Relaxed point defects in Cu2ZrSn (P63/mmc)

Each is one defect in a periodic cell, named by the atoms that it adds and removes. Nearby atoms may have rearranged, and its site needn't be the most stable one. Unless it was free, the lattice is the bulk crystal's, which may come from another functional.

One interstitial Be atom (BeCu32Sn16Zr16), relaxed in r2SCAN with the lattice free:
65
Lattice="-4.2375 -7.5853 0 -8.4748 0.0001 0 0 -0.0001 -16.9091" pbc="T T T"
Cu -10.586 -6.262 -16.066
Cu -6.349 -6.305 -16.098
Cu -8.455 -2.497 -16.071
Cu -4.243 -2.497 -16.071
Zr -6.349 -1.176 -14.854
Zr -8.446 -5.019 -14.838
Zr -4.252 -5.019 -14.838
Zr -2.111 -1.208 -14.838
Cu -6.349 -6.383 -13.614
Cu -10.586 -6.2 -13.565
Cu -8.36 -2.506 -13.59
Cu -4.338 -2.506 -13.59
Sn -2.111 -3.624 -12.93
Sn -8.421 -0.008 -12.731
Sn -4.276 -0.008 -12.731
Sn -6.349 -3.979 -12.642
Cu -6.349 -1.531 -11.938
Cu -2.111 -1.159 -11.854
Cu -8.683 -5.103 -11.817
Cu -4.014 -5.103 -11.817
Zr -10.586 -6.842 -10.591
Zr -6.349 -6.324 -10.591
Be -10.586 -4.317 -10.591
Zr -8.543 -2.538 -10.591
Zr -4.155 -2.538 -10.591
Cu -8.683 -5.103 -9.364
Cu -4.014 -5.103 -9.364
Cu -2.111 -1.159 -9.327
Cu -6.349 -1.531 -9.244
Sn -6.349 -3.979 -8.54
Sn -8.421 -0.008 -8.451
Sn -4.276 -0.008 -8.451
Sn -2.111 -3.624 -8.252
Cu -6.349 -6.383 -7.567
Cu -10.586 -6.2 -7.616
Cu -8.36 -2.506 -7.591
Cu -4.338 -2.506 -7.591
Zr -8.446 -5.019 -6.344
Zr -4.252 -5.019 -6.344
Zr -6.349 -1.176 -6.327
Zr -2.111 -1.208 -6.343
Cu -10.586 -6.262 -5.115
Cu -6.349 -6.305 -5.084
Cu -8.455 -2.497 -5.11
Cu -4.243 -2.497 -5.11
Sn -12.695 -7.584 -4.239
Sn -8.478 -7.584 -4.239
Sn -6.349 -3.801 -4.244
Sn -2.111 -3.779 -4.242
Cu -8.473 -5.088 -3.376
Cu -4.225 -5.088 -3.376
Cu -6.349 -1.309 -3.373
Cu -2.111 -1.285 -3.376
Zr -10.586 -6.378 -2.136
Zr -6.349 -6.369 -2.136
Zr -8.47 -2.581 -2.136
Zr -4.227 -2.581 -2.136
Cu -8.473 -5.088 -0.897
Cu -4.225 -5.088 -0.897
Cu -6.349 -1.309 -0.899
Cu -2.111 -1.285 -0.897
Sn -12.695 -7.584 -0.033
Sn -8.478 -7.584 -0.033
Sn -6.349 -3.801 -0.029
Sn -2.111 -3.779 -0.031
